Relaxed structures: amorphous Ta45Ti29Zr26 oxide

A learned potential made each cell by melting and quenching, and DFT then relaxed it at 0 K.

A cell of the glass, with its volume free (O69Ta14Ti9Zr8), relaxed in r2SCAN+rVV10:
100
Lattice="10.8034 0 0 0 10.8034 0 0 0 10.8034" pbc="T T T"
O 1.111 5.248 0.024
O 2.49 3.142 0.128
Zr 3.42 10.488 0.136
O 10.061 10.473 0.062
O 4.511 8.898 0.399
O 0.151 7.418 0.8
O 8.624 8.694 0.84
Ti 9.742 2.443 0.963
Ta 2.855 4.823 1.008
O 6.03 0.54 1.137
O 0.554 1.628 1.139
O 3.16 6.847 1.063
O 6.271 7.489 1.326
O 1.613 9.819 1.278
Ta 10.526 9.231 1.462
O 6.445 4.511 1.583
O 10.285 4.032 1.74
O 3.29 0.938 1.752
Ti 10.729 5.72 1.934
Ta 4.36 7.663 2.159
O 8.771 6.123 2.264
O 8.674 2.091 2.373
O 3.738 3.863 2.42
Ta 7.88 7.826 2.42
Ta 1.585 0.742 2.478
O 1.696 5.552 2.618
O 4.401 9.503 2.848
O 10.605 10.644 2.882
O 9.74 8.47 3.093
Zr 5.913 0.245 3.169
O 6.044 2.366 3.205
Ta 5.399 4.298 3.208
O 5.024 6.192 3.198
O 6.942 9.21 3.439
O 1.368 2.31 3.571
O 2.912 7.771 3.656
Ti 7.803 2.501 3.908
O 10.576 6.019 3.896
O 7.22 4.463 4.137
O 1.923 10.417 4.184
O 7.648 0.672 4.271
O 7.742 7.116 4.336
Ta 8.833 5.531 4.537
Ti 1.663 6.489 4.508
O 9.44 3.555 4.582
Ta 3.551 9.478 4.715
O 4.59 0.217 4.762
Zr 10.585 9.678 4.808
Ta 0.358 2.804 5.013
O 4.784 3.949 5.082
O 0.809 7.941 5.226
O 5.107 8.247 5.216
O 1.267 4.476 5.282
O 10.166 1.059 5.462
Ti 7.015 8.554 5.559
O 8.813 9.389 5.654
O 7.043 2.385 5.808
O 2.927 6.174 5.883
O 8.987 5.797 6.328
Zr 7.968 0.596 6.432
O 1.447 2.259 6.491
O 3.069 8.899 6.557
O 6.583 10.04 6.558
Ta 5.717 3.465 6.714
Zr 2.836 4.178 6.699
O 6.73 7.198 6.834
O 0.695 10.168 6.849
Zr 4.592 7.167 6.927
O 4.206 2.625 7.301
O 4.741 5.139 7.328
Ti 0.199 1.147 7.471
O 9.6 2.498 7.558
O 7.281 4.181 7.704
Ta 1.691 8.929 7.962
O 9.323 10.783 8.061
O 7.135 1.549 8.239
Zr 8.082 6.093 8.233
O 1.808 4.286 8.343
O 1.947 7.115 8.528
O 4.761 8.253 8.565
O 10.06 6.006 8.834
O 1.056 1.539 8.956
Ta 8.387 2.983 8.986
O 8.137 7.997 9.039
O 10.754 8.594 9.032
O 2.352 9.931 9.294
O 6.344 6.295 9.521
Ta 9.074 9.611 9.484
O 4.569 0.656 9.633
Ti 1.196 3.27 9.699
Ti 0.557 6.716 9.705
O 7.15 10.125 9.774
O 8.112 4.668 9.935
O 6.102 3.01 9.982
O 10.156 3.24 10.007
Zr 6.093 8.226 9.973
Ta 6.298 1.092 10.154
O 8.285 1.781 10.537
Ti 6.206 4.727 10.631
O 4.368 5.004 10.727

A cell of the glass, with its volume free (O69Ta14Ti9Zr8), relaxed in r2SCAN+rVV10:
100
Lattice="10.7822 0 0 0 10.7822 0 0 0 10.7822" pbc="T T T"
Ti 6.614 0.907 0.224
O 7.115 6.455 0.248
O 4.508 7.663 0.234
Ti 1.043 10.275 0.345
O 5.621 10.03 0.415
O 6.471 2.939 0.534
Ta 7.576 4.433 0.597
O 2.15 6.588 0.589
Ta 4.214 2.965 0.703
Ti 6.392 8.25 0.657
O 2.479 2.623 0.957
O 9.161 3.629 0.989
O 4.419 4.806 1.295
Ti 0.017 2.638 1.503
O 10.2 6.36 1.478
O 10.684 9.389 1.597
Zr 3.952 10.22 1.699
O 7.407 0.714 1.826
Ta 3.9 6.631 1.836
O 7.472 8.919 1.941
O 2.006 10.74 2.028
O 9.962 1.227 2.144
O 4.815 1.457 2.096
O 7.124 5.03 2.343
O 3.047 8.408 2.364
O 5.518 7.288 2.56
Zr 9.04 10.29 2.647
O 0.333 3.454 3.013
Ti 9.843 6.787 3.232
Zr 1.323 9.147 3.327
O 5.268 9.917 3.268
O 3.018 5.761 3.351
Ta 6.21 1.01 3.53
O 7.059 2.703 3.689
O 8.809 8.187 3.702
O 0.655 7.315 3.76
O 9.166 5.211 3.904
Zr 6.723 8.483 3.934
O 3.02 2.741 4.143
O 7.585 10.561 4.149
Ta 7.045 4.584 4.181
O 10.52 10.244 4.254
O 5.178 4.532 4.512
Ta 3.259 4.497 4.712
O 6.913 6.503 4.827
Zr 10.218 3.75 4.853
O 2.478 9.383 4.927
O 5.074 1.237 4.986
O 9.642 1.907 5.242
O 1.262 4.645 5.265
O 1.529 1.215 5.689
Ti 3.408 1.631 5.668
O 8.087 4.055 5.746
O 4.764 7.789 5.812
Ta 10.656 0.468 5.955
O 7.056 8.816 6.046
O 3.118 5.615 6.382
Ta 3.395 8.865 6.471
O 3.771 3.138 6.563
Ti 6.245 6.726 6.578
O 10.648 6.917 6.685
O 3.698 10.778 6.789
O 10.323 4.396 6.969
Ta 1.211 5.644 7.012
O 0.35 9.646 6.96
O 8.674 0.012 7.154
O 5.633 5.12 7.189
O 2.103 7.745 7.336
O 8.038 6.103 7.379
O 7.538 2.51 7.69
Ta 8.468 4.192 7.689
Ta 7.389 9.488 7.748
O 10.66 1.356 7.802
Ti 0.089 8.25 7.983
Ta 3.994 4.561 8.056
O 1.927 4.167 8.168
O 6.358 7.679 8.174
O 9.024 8.366 8.282
O 6.067 10.666 8.295
O 3.973 8.946 8.418
Ti 8.789 1.458 8.452
O 2.567 1.441 8.717
Zr 4.066 0.144 8.921
O 3.761 6.177 8.902
O 9.543 3.135 8.999
O 1.079 6.464 8.999
Zr 0.984 2.496 9.078
Ta 7.919 6.872 9.25
O 7.486 4.782 9.366
O 4.274 3.643 9.634
Zr 2.802 7.789 9.614
O 0.86 8.918 9.716
O 9.596 6.202 9.789
O 8.092 0.722 9.965
O 7.462 8.683 10.008
O 4.835 1.382 10.349
O 0.467 1.145 10.638
O 2.942 9.949 10.586
O 0.667 4.003 10.704
Ta 0.454 5.832 10.779

A cell of the glass, with its volume free (O69Ta14Ti9Zr8), relaxed in r2SCAN+rVV10:
100
Lattice="10.8953 0 0 0 10.8953 0 0 0 10.8953" pbc="T T T"
O 0.329 0.761 0.071
Ta 4.885 3.132 0.117
O 2.107 4.413 0.061
O 9.196 2.97 0.251
O 2.897 0.385 0.352
O 10.816 9.126 0.646
O 7.74 4.968 0.826
O 7.489 10.135 1.146
O 5.404 1.457 1.218
O 4.615 9.563 1.232
Ta 7.585 6.696 1.524
Ti 0.584 7.704 1.552
Ta 1.699 0.943 1.742
O 9.416 7.067 1.657
O 1.13 2.734 1.802
O 3.905 3.479 1.844
O 3.218 6.053 1.79
O 2.191 8.357 1.931
Ti 8.276 3.231 2.044
Ta 5.972 10.662 1.973
Ta 2.047 4.373 2.213
O 0.654 5.689 2.199
O 5.748 6.656 2.25
O 8.484 1.555 2.68
Zr 4.033 8.011 2.735
O 0.534 10.78 2.706
O 6.545 3.631 2.795
O 9.493 4.048 2.937
O 3.09 1.182 2.991
O 5.867 9.094 3.287
Zr 4.726 2.296 3.508
O 7.905 6.122 3.48
O 0.01 7.854 3.502
Zr 9.958 5.938 3.582
O 6.18 0.759 3.673
O 8.382 9.87 3.84
Zr 5.937 5.32 3.952
O 1.962 4.097 4.059
O 3.374 9.42 4.09
Zr 10.511 9.697 4.161
Ta 8.198 0.949 4.478
O 4.393 6.815 4.495
O 4.674 3.925 4.56
Ti 6.79 9.217 4.856
O 9.939 0.723 5.115
O 10.691 5.291 5.315
O 1.215 10.348 5.342
O 4.146 1.17 5.476
O 7.75 2.477 5.453
O 7.018 7.563 5.515
Ta 3.145 10.211 5.748
Ti 1.209 4.337 5.852
O 6.844 4.927 5.871
O 7.364 10.702 5.922
O 9.776 9.009 5.962
O 5.253 9.596 6.047
O 0.494 2.618 6.159
O 2.422 5.777 6.19
Ti 3.659 6.988 6.23
Ti 0.47 0.885 6.56
O 2.933 8.605 6.725
Ta 6.905 6.361 7.034
O 2.239 0.708 7.062
Ti 3.853 1.885 7.16
O 5.285 2.964 7.33
Zr 7.198 3.049 7.269
O 2.694 3.333 7.279
O 8.77 6.647 7.359
O 5.091 6.747 7.414
Ti 9.417 8.31 7.49
Ta 6.209 10.449 7.601
O 0.322 7.616 7.816
O 7.053 1.144 7.987
O 0.608 4.702 7.957
O 7.503 8.972 7.983
O 4.379 0.175 8.071
O 10.671 0.378 8.242
O 7.172 4.946 8.473
O 8.905 2.988 8.644
O 2.509 5.762 8.949
Ta 0.47 6.269 9.013
Ta 2.078 3.717 9.078
O 9.644 8.817 9.331
O 0.707 2.589 9.39
O 1.893 9.61 9.41
O 3.718 2.609 9.629
O 5.909 10.007 9.599
O 9.698 5.604 9.792
Ti 9.909 1.779 9.853
Ta 8.301 4.326 9.932
Ta 0.182 10.075 9.898
O 8.947 0.283 10.076
Zr 7.799 9.441 10.135
Zr 3.808 9.953 10.097
O 6.612 3.142 10.325
O 3.907 7.906 10.315
O 4.733 5.026 10.621
Ta 3.253 6.235 10.74
O 1.221 6.91 10.717
O 7.265 7.634 10.836

A cell of the glass, with its volume free (O69Ta14Ti9Zr8), relaxed in r2SCAN+rVV10:
100
Lattice="10.8377 0 0 0 10.8377 0 0 0 10.8377" pbc="T T T"
O 9.772 9.507 0.109
O 7.763 5.793 0.332
Ti 2.629 2.136 0.356
Zr 5.861 6.753 0.445
Ta 2.714 7.93 0.458
O 1.557 0.597 0.599
Ta 10.558 0.442 0.701
O 7.176 8.44 0.719
O 4.234 2.046 0.992
O 10.456 4.921 0.97
O 4.547 8.464 1.056
Ta 1.452 5.105 1.153
O 5.992 10.77 1.307
O 1.62 3.148 1.59
O 7.569 3.713 1.63
O 10.184 1.95 1.712
O 1.783 8.978 1.769
O 2.753 6.406 1.998
Zr 8.846 5.359 2.064
Zr 5.967 2.273 2.172
Ta 6.039 9.128 2.332
O 10.298 10.376 2.435
O 6.073 7.021 2.508
O 9.488 7.288 2.467
O 5.322 4.101 2.904
O 7.666 1.33 2.954
O 1.094 4.998 3.138
O 7.815 9.429 3.079
Zr 0.351 2.905 3.297
Ta 0.854 9.447 3.45
O 9.506 4.051 3.563
Ti 8.768 0.258 3.741
O 4.899 1.667 3.798
Ti 2.256 6.266 3.871
O 7.938 5.926 3.968
O 5.111 9.32 3.986
O 2.262 2.56 4.12
Zr 5.857 5.459 4.13
Ta 8.795 7.833 4.129
O 1.463 7.809 4.202
O 10.268 1.288 4.427
O 4.012 6.433 4.436
O 10.047 9.256 4.549
O 1.672 10.69 4.499
Ti 3.839 2.489 4.954
O 7.164 8.14 5.082
O 7.874 0.165 5.399
O 7.011 4.147 5.393
O 9.928 6.77 5.359
O 0.198 3.476 5.454
Zr 9.07 4.713 5.467
O 2.031 5.446 5.65
O 4.481 4.226 5.702
Ti 5.488 8.568 5.663
Zr 0.687 1 6.06
O 5.704 6.604 6.14
Ti 3.758 5.856 6.401
O 5.108 1.716 6.456
O 2.517 2.093 6.606
O 3.606 7.918 6.602
O 8.678 3.279 6.93
Zr 6.529 3.054 7.033
Ta 1.145 4.162 6.96
O 8.274 6.201 6.977
O 6.236 9.55 6.975
O 9.078 8.933 7.117
O 1.116 10.224 7.14
O 9.726 0.704 7.158
Ta 7.963 10.494 7.181
O 10.592 5.284 7.387
Ta 9.998 7.269 7.427
O 3.622 10.434 7.363
O 0.998 7.64 7.543
Ta 2.406 8.981 7.711
O 2.677 4.782 7.94
Ta 6.638 6.303 7.877
Ta 3.878 1.351 8.005
O 0.389 2.672 7.987
O 7.464 1.423 8.091
O 4.687 5.932 8.111
Ta 9.424 2.246 8.461
O 4.802 3.15 8.518
O 6.858 4.562 8.498
O 9.427 7.322 9.205
O 5.048 0.46 9.324
O 2.65 1.806 9.348
O 6.616 7.422 9.335
O 7.674 10.047 9.328
Ta 4.046 4.688 9.475
O 2.598 8.887 9.605
O 8.897 3.561 9.712
O 9.786 1.065 9.915
Ti 8.467 8.586 10.237
Ti 6.461 0.373 10.324
O 3.969 6.508 10.416
O 2.578 4.184 10.564
Ti 7.376 3.956 10.653
O 5.528 4.635 10.739
O 6.782 2.079 10.791
O 1.378 6.663 10.792

A cell of the glass, with its volume free (O69Ta14Ti9Zr8), relaxed in r2SCAN+rVV10:
100
Lattice="10.6193 0 0 0 10.6193 0 0 0 10.6193" pbc="T T T"
O 2.1 1.436 0.017
O 7.641 2.204 0.257
O 3.681 6.724 0.25
O 0.412 8.403 0.382
O 4.596 0.265 0.502
Ti 1.146 3.317 0.478
Zr 4.211 8.648 0.479
O 4.785 2.769 0.635
O 8.584 7.731 0.588
Zr 10.124 6.239 0.658
O 5.782 5.133 0.833
O 6.196 8.065 0.788
Ta 3.888 4.919 0.912
Ta 0.787 10.393 0.883
O 9.284 10.464 0.878
O 8.18 5.335 1.143
Ta 7.746 9.361 1.32
O 2.518 9.459 1.28
Ti 3.427 1.5 1.374
O 1.353 5.258 1.381
O 0.065 2.362 1.637
O 2.735 3.257 1.689
O 6.663 0.137 2.164
O 1.818 0.805 2.355
Ti 7.107 4.69 2.529
O 10.234 6.612 2.64
O 3.552 5.564 2.694
O 4.197 8.301 2.703
O 0.289 9.664 2.733
O 6.4 2.966 2.946
O 4.163 0.696 3.037
O 6.21 6.134 3.017
O 8.407 8.844 3.041
Ta 1.577 5.671 3.301
O 1.643 7.708 3.285
Zr 2.664 9.566 3.378
Ta 5.866 1.309 3.649
Zr 0.542 2.039 3.615
O 1.236 3.85 3.88
O 8.346 4.661 3.944
Ti 4.788 6.851 3.895
Ta 10.381 8.174 3.877
O 6.035 8.193 4.536
O 7.043 0.275 4.745
O 1.533 0.485 4.724
O 2.792 6.154 4.837
O 0.237 5.983 4.857
O 8.789 7.383 4.912
Ta 7.585 9.082 4.894
O 9.742 1.808 5.048
O 9.57 9.797 5.039
O 4.934 1.939 5.206
O 3.479 8.927 5.243
O 5.266 5.665 5.284
Ta 8.991 5.502 5.483
O 0.837 8.444 5.565
Ti 0.474 10.358 5.948
Zr 1.664 6.489 6.408
O 7.145 2.31 6.55
O 9.341 3.929 6.547
Ti 8.905 2.029 6.745
O 7.514 6.046 6.724
O 7.642 8.831 6.804
O 5.144 10.526 6.89
Ti 5.387 2.044 6.978
O 1.258 4.613 7.139
Ta 5.389 5.841 7.136
O 5.104 7.733 7.106
Ta 3.787 9.181 7.054
O 10.026 6.333 7.155
O 2.154 10.332 7.178
O 0.14 1.061 7.292
O 4.969 3.8 7.409
O 3.469 5.776 7.417
Ti 8.519 7.389 7.818
O 2.293 7.933 7.827
O 3.227 1.895 7.923
O 8.262 0.447 8.019
Zr 2.91 3.917 8.096
O 9.954 8.666 8.268
Zr 6.491 9.795 8.334
Zr 10.199 4.516 8.457
Ta 1.622 1.025 8.586
O 9.079 2.709 8.639
O 5.844 1.385 8.805
O 1.098 2.971 8.975
O 6.025 5.769 9.013
O 7.246 7.975 9.048
Ta 0.878 8.183 9.14
O 4.583 9.202 9.097
O 8.688 5.989 9.3
O 0.703 6.331 9.436
O 1.775 9.902 9.61
Ta 8.719 1.132 9.767
O 10.603 0.799 9.871
O 2.894 4.327 10.008
O 7.182 10.38 10.217
O 10.263 4.285 10.524
Ta 7.05 6.444 10.46
Ti 5.91 1.493 10.606

A cell of the glass, with its volume free (O69Ta14Ti9Zr8), relaxed in r2SCAN+rVV10:
100
Lattice="11.0665 0 0 0 11.0665 0 0 0 11.0665" pbc="T T T"
O 9.984 6.061 0.11
O 8.37 0.82 0.185
O 5.416 2.354 0.326
O 3.283 9.976 0.528
Ta 7.699 10.216 0.664
Ta 0.76 3.187 0.813
O 9.893 3.364 0.789
O 7.551 5.734 0.827
O 5.858 10.423 0.808
O 5.044 5.022 1.267
Ti 5.862 6.714 1.274
O 7.247 8.145 1.256
O 1.779 1.681 1.482
O 4.481 7.858 1.483
Zr 9.148 5.135 1.779
Ta 1.783 10.673 1.756
Ta 5.539 3.388 1.879
Ti 4.611 9.577 1.916
O 7.55 3.428 1.953
O 0.146 9.898 2.008
O 8.637 9.912 2.302
O 0.511 4.219 2.428
O 3.761 3.026 2.563
O 2.654 9.227 2.835
O 3.995 0.292 2.855
O 9.164 6.797 2.927
O 6.795 1.062 3.105
O 9.549 1.35 3.217
O 6.204 6.7 3.203
Zr 7.82 8.133 3.293
O 5.853 9.662 3.411
O 1.427 0.429 3.542
Ta 8.135 2.482 3.61
Ta 2.862 1.818 3.678
O 9.334 4.069 3.717
Zr 10.279 10.545 3.691
O 6.079 3.347 3.866
Ti 5.558 0.276 4.079
Ta 0.14 4.183 4.405
O 1.66 3.005 4.531
O 0.446 8.836 4.562
O 4.33 5.217 4.728
O 4.167 8.111 4.724
O 8.727 9.543 4.732
O 0.571 5.893 4.792
Ta 2.417 8.921 4.79
O 4.313 1.763 4.93
Ti 5.291 6.716 4.886
O 6.91 7.875 5.305
O 10.72 0.312 5.516
O 7.949 2.178 5.476
Ta 5.24 3.712 5.611
O 6.586 5.09 5.829
O 2.396 10.481 5.836
O 9.36 6.76 5.927
O 6.335 11.045 5.852
O 10.467 3.605 6.067
Ta 0.084 7.383 6.108
O 2.053 7.643 6.102
Ti 7.492 9.554 6.064
O 3.645 3.751 6.645
Ti 0.742 10.775 6.711
Zr 7.64 6.46 6.9
O 10.731 9.129 7.109
Ta 7.516 1.355 7.189
O 6.055 2.796 7.22
O 5.393 6.875 7.189
O 8.434 10.736 7.218
O 7.815 8.461 7.587
O 0.672 1.349 7.722
O 0.341 6.478 7.68
Ti 10.763 3.121 7.781
O 9.003 2.13 8.096
O 1.136 4.127 8.146
Zr 3.064 3.967 8.483
Ti 9.336 9.224 8.511
O 1.725 10.209 8.543
O 7.779 5.981 8.77
O 6.59 1.086 8.886
O 2.965 5.981 8.923
Ta 4.738 6.631 8.907
O 5.065 4.577 9.062
O 10.019 4.182 9.151
O 9.885 7.683 9.244
O 3.966 8.422 9.206
O 3.799 2.275 9.266
O 10.058 10.782 9.257
Ti 0.552 0.458 9.47
Ta 5.661 2.694 9.464
Zr 0.329 5.891 9.58
Ta 2.43 9.159 9.98
O 7.32 3.495 10.06
Zr 8.948 2.51 10.225
O 8.117 9.198 10.167
O 0.175 2.056 10.295
O 1.399 7.7 10.271
O 5.908 6.972 10.383
Zr 8.197 7.019 10.396
O 1.513 4.456 10.782
O 1.165 10.611 10.928
